Relaxed surfaces of BaHgGeTe4 (Ama2)

Miller indices refer to the conventional cell with roughly a = 12.0 Å, b = 11.9 Å, c = 7.1 Å. A slab's termination, or an adsorbate's site, needn't be the most stable one. Unless it was free, the lattice is the bulk crystal's, which may come from another functional.

A (110) slab (6 Ba, 6 Ge, 6 Hg and 24 Te atoms), relaxed in r2SCAN:
42
Lattice="7.1546 0 0 0 17.1622 0 0 0 27.5189" pbc="T T F"
Te 5.367 2.025 7.747
Te 1.167 16.04 7.861
Te 5.768 10.177 8.019
Te 1.574 7.189 8.093
Hg 3.451 9.058 8.971
Ge 6.79 0.559 9.19
Ba 3.448 4.292 9.512
Ge 0 8.619 9.6
Ba 7.058 13.165 9.721
Hg 2.883 16.519 9.983
Te 1.354 1.741 10.815
Te 5.454 16.123 10.835
Te 5.336 7.276 10.905
Te 1.605 10.198 10.942
Te 2.072 5.951 12.342
Te 5.012 11.755 12.251
Te 1.682 14.696 12.257
Te 5.024 2.985 12.406
Hg 6.592 5.32 12.863
Ge 3.398 13.339 13.573
Ba 7.078 0.26 13.759
Ba 3.58 8.841 13.759
Ge 3.398 4.343 13.946
Hg 6.592 12.362 14.655
Te 5.024 14.697 15.113
Te 2.072 11.732 15.177
Te 1.682 2.986 15.262
Te 5.012 5.928 15.268
Te 1.605 7.484 16.577
Te 5.336 10.406 16.614
Te 5.454 1.559 16.684
Te 1.354 15.941 16.704
Hg 2.883 1.163 17.536
Ba 7.058 4.518 17.798
Ge 0 9.063 17.919
Ba 3.448 13.39 18.007
Ge 6.79 17.123 18.329
Hg 3.451 8.624 18.548
Te 1.574 10.493 19.426
Te 5.768 7.505 19.499
Te 1.167 1.642 19.658
Te 5.367 15.658 19.772

A (311) slab (8 Ba, 8 Ge, 8 Hg and 32 Te atoms), relaxed in r2SCAN with the first 23 atoms held:
56
Lattice="7.004 0 0 3.0456 22.1363 0 0 0 28.3529" pbc="T T F"
Ba 6.69 20.4 11.918
Hg 3.058 3.694 11.987
Te 7.129 3.515 12.106
Te 8.643 14.179 12.373
Te 3.482 6.509 12.6
Te 8.37 10.024 12.648
Te 3.178 21.235 12.553
Te 4.716 17.434 12.695
Te 4.923 12.736 13.329
Ge 6.455 1.446 13.476
Te 3.83 1.482 13.453
Ba 6.994 6.768 13.617
Ge 7.425 12.241 13.658
Hg 3.332 10.675 14.695
Ba 3.34 15.272 15.316
Hg 9.758 20.703 15.384
Te 6.825 20.524 15.503
Te 5.293 9.052 15.771
Te 7.136 1.381 15.998
Te 5.02 4.897 16.046
Te 6.832 16.108 15.951
Te 8.37 12.306 16.092
Te 1.573 7.609 16.727
Te 3.582 8.585 8.626
Ba 6.736 3.311 8.785
Te 4.948 19.287 8.913
Te 3.329 4.237 9.13
Hg 9.793 20.878 9.065
Te 4.814 0.54 9.193
Te 6.761 11.831 9.228
Hg 6.371 9.22 9.331
Te 4.653 15.126 9.28
Te 8.272 17.896 9.867
Te 7.145 6.64 10.009
Ge 2.768 6.659 10.06
Ba 3.279 11.89 10.164
Ge 3.756 17.352 10.264
Hg 6.736 15.747 11.052
Te 3.481 18.447 16.756
Ge 6.112 18.459 16.896
Ba 3.678 1.723 16.978
Ge 4.09 7.126 17.071
Hg 6.993 5.577 18.125
Ba 6.944 10.137 18.611
Hg 6.382 15.298 18.589
Te 3.441 15.409 19.009
Te 1.951 3.977 19.312
Te 4.981 7.164 19.504
Te 3.435 10.847 19.543
Ge 2.523 13.146 19.546
Te 6.496 18.282 19.475
Ge 0.837 1.765 19.737
Ba 9.637 19.892 19.701
Te 5.389 21.89 19.699
Te 5.447 1.133 20.057
Te 7.133 13.314 20.358

A (111) slab (4 Ba, 4 Ge, 4 Hg and 16 Te atoms), relaxed in r2SCAN with the first 11 atoms held:
28
Lattice="7.004 0 0 3.3499 13.6871 0 0 0 26.9431" pbc="T T F"
Ba 3.644 13.628 11.401
Te 3.786 0.981 11.538
Ge 7.729 10.173 11.467
Te 8.674 7.748 11.691
Hg 3.636 9.329 13.145
Te 3.786 4.672 13.395
Te 8.674 11.439 13.548
Ba 7.298 5.402 14.149
Hg 3.363 1.924 14.26
Te 7.434 1.828 14.452
Te 5.598 8.454 14.885
Te 7.033 7.656 7.878
Ba 3.52 8.117 8.752
Te 3.923 4.518 8.936
Hg 6.714 5.415 9.24
Te 8.965 11.246 9.455
Te 5.191 10.467 10.934
Ge 3.129 3.509 11.12
Te 7.502 3.493 11.093
Ge 6.477 0.29 16.203
Te 2.005 7.835 16.32
Te 4.085 0.866 16.749
Ba 7.209 10.969 16.734
Ge 4.457 7.496 17.022
Te 5.275 5.042 17.321
Te 3.719 11.973 17.346
Hg 7.244 6.876 18.18
Te 5.318 8.833 19.08

A (120) slab (4 Ba, 4 Ge, 4 Hg and 16 Te atoms), relaxed in r2SCAN with the first 9 atoms held:
28
Lattice="7.1546 0 0 -3.5773 13.6294 0 0 0 27.7941" pbc="T T F"
Te 5.044 7.793 11.785
Ge 3.452 9.579 12.835
Te 1.663 2.534 13.302
Te -2.111 11.5 13.61
Ba -0.02 5.648 13.897
Te 1.466 13.426 14.184
Te 1.663 8.763 14.492
Ge 3.452 1.718 14.959
Te 5.044 3.503 16.01
Te 5.556 5.389 7.498
Te 1.178 2.301 8.658
Ba 3.432 7.693 8.855
Ge -0.349 4.315 9.4
Hg 2.849 3.256 10.656
Te 1.334 5.89 10.66
Te 2.123 10.535 10.716
Ba 7.059 0.22 11.399
Te 5.458 3.392 11.466
Hg -0.086 9.813 12.475
Hg -0.224 1.568 15.967
Te -1.653 8.025 15.99
Ba -0.061 11.053 16.451
Te 2.125 0.708 16.988
Te 1.43 5.224 17.06
Ge -0.201 7.055 17.918
Hg 3.287 7.024 18.429
Te 1.317 8.959 18.891
Te 5.441 6.077 19.733
